Relaxed surfaces of Fr4SnTe4 (I-42m)

Miller indices refer to the conventional cell with roughly a = 7.8 Å, c = 15.5 Å. A slab's termination, or an adsorbate's site, needn't be the most stable one. Unless it was free, the lattice is the bulk crystal's, which may come from another functional.

A (101) slab (8 Fr, 2 Sn and 8 Te atoms), relaxed in r2SCAN+rVV10:
18
Lattice="7.7745 0 0 -3.8872 8.6567 0 0 0 29.7465" pbc="T T F"
Fr 1.364 4.295 8.557
Te 5.333 4.329 9.194
Fr -1.39 8.081 10.337
Te 2.412 7.347 10.689
Sn 3.913 5.146 11.387
Te 2.292 2.997 12.094
Fr 6.201 2.171 12.489
Te -2.28 5.917 13.523
Fr 1.586 6.057 14.436
Fr 1.586 0.783 15.31
Te 5.494 0.923 16.223
Fr -1.573 4.669 17.258
Te 2.292 3.843 17.653
Sn 3.913 1.694 18.359
Te -1.475 8.15 19.057
Fr 2.497 7.416 19.41
Te 5.333 2.511 20.553
Fr 1.364 2.545 21.189

A (001) slab (8 Fr, 2 Sn and 8 Te atoms), relaxed in r2SCAN+rVV10 with the first 8 atoms held:
18
Lattice="7.7745 0 0 0 7.7745 0 0 0 28.7204" pbc="T T F"
Te 1.561 1.561 12.149
Te 6.214 6.214 12.149
Fr 5.438 2.337 12.636
Fr 2.337 5.438 12.636
Fr 1.551 1.551 16.085
Fr 6.224 6.224 16.085
Te 5.448 2.326 16.571
Te 2.326 5.448 16.571
Fr 2.292 2.292 8.373
Fr 5.483 5.483 8.373
Te 6.209 1.565 8.834
Te 1.565 6.209 8.834
Sn 0 0 10.489
Sn 3.887 3.887 18.232
Te 2.322 2.322 19.887
Te 5.452 5.452 19.887
Fr 6.179 1.595 20.347
Fr 1.595 6.179 20.347

A (100) slab (24 Fr, 6 Sn and 24 Te atoms), relaxed in r2SCAN+rVV10 with the first 20 atoms held:
54
Lattice="15.4697 0 0 0 15.549 0 0 0 28.3617" pbc="T T F"
Sn 7.735 3.887 12.237
Sn 7.735 11.662 12.237
Te 9.391 2.326 13.798
Fr 13.327 2.337 13.788
Fr 2.143 5.438 13.788
Te 6.078 5.448 13.798
Te 9.391 10.101 13.798
Fr 13.327 10.111 13.788
Fr 2.143 13.212 13.788
Te 6.078 13.223 13.798
Te 1.656 1.561 14.564
Fr 5.592 1.551 14.574
Fr 9.878 6.224 14.574
Te 13.813 6.214 14.564
Te 1.656 9.335 14.564
Fr 5.592 9.325 14.574
Fr 9.878 13.998 14.574
Te 13.813 13.988 14.564
Sn 0 0 16.124
Sn 0 7.774 16.124
Sn 0.009 0.004 8.112
Te 13.786 1.352 9.844
Te 1.696 14.192 9.841
Fr 9.823 1.449 9.901
Fr 5.653 14.117 9.887
Fr 5.382 6.355 10.046
Fr 10.099 9.176 10.04
Te 1.046 6.839 10.188
Te 14.41 8.717 10.186
Fr 13.157 5.213 10.644
Te 9.267 5.43 10.574
Te 6.197 10.122 10.589
Fr 2.304 10.334 10.627
Te 6.008 2.386 10.68
Te 9.47 13.158 10.696
Fr 2.019 2.438 10.803
Fr 13.47 13.107 10.791
Fr 9.754 9.224 17.559
Fr 5.735 14.104 17.57
Fr 10.039 1.328 17.735
Fr 5.422 6.449 17.718
Te 13.742 9.275 17.682
Te 1.735 14.053 17.666
Te 13.932 1.539 17.773
Te 1.533 6.232 17.787
Te 6.675 2.945 18.176
Te 8.781 4.822 18.173
Fr 2.364 2.485 18.322
Fr 13.117 5.307 18.316
Fr 2.088 10.213 18.461
Te 6.051 10.31 18.517
Te 9.431 13.019 18.52
Fr 13.388 13.094 18.475
Sn 7.744 11.657 20.25

A (110) slab (12 Fr, 3 Sn and 12 Te atoms), relaxed in r2SCAN+rVV10:
27
Lattice="9.4894 0 0 -3.12 8.9619 0 0 0 32.1096" pbc="T T F"
Fr 1.385 5.76 8.246
Te -1.683 7.941 8.351
Sn 9.476 0.01 10.406
Te 0.022 2.781 10.484
Te 3.75 8.026 10.484
Fr 3.683 1.316 10.722
Fr 6.338 5.051 10.722
Fr 1.383 5.762 12.761
Te -1.859 8.066 12.761
Fr 7.732 1.249 13.785
Te 4.497 3.548 13.857
Fr 2.956 0.567 16.055
Te 0.507 3.67 16.055
Sn 3.135 4.516 16.055
Fr 6.805 5.984 16.055
Te 3.07 7.276 16.055
Fr 7.732 1.249 18.324
Te 4.497 3.548 18.252
Fr 1.383 5.762 19.348
Te -1.859 8.066 19.349
Fr 3.683 1.316 21.387
Fr 6.338 5.051 21.387
Te 0.022 2.781 21.626
Te 3.75 8.026 21.626
Sn 9.476 0.01 21.703
Te -1.683 7.941 23.759
Fr 1.385 5.76 23.864
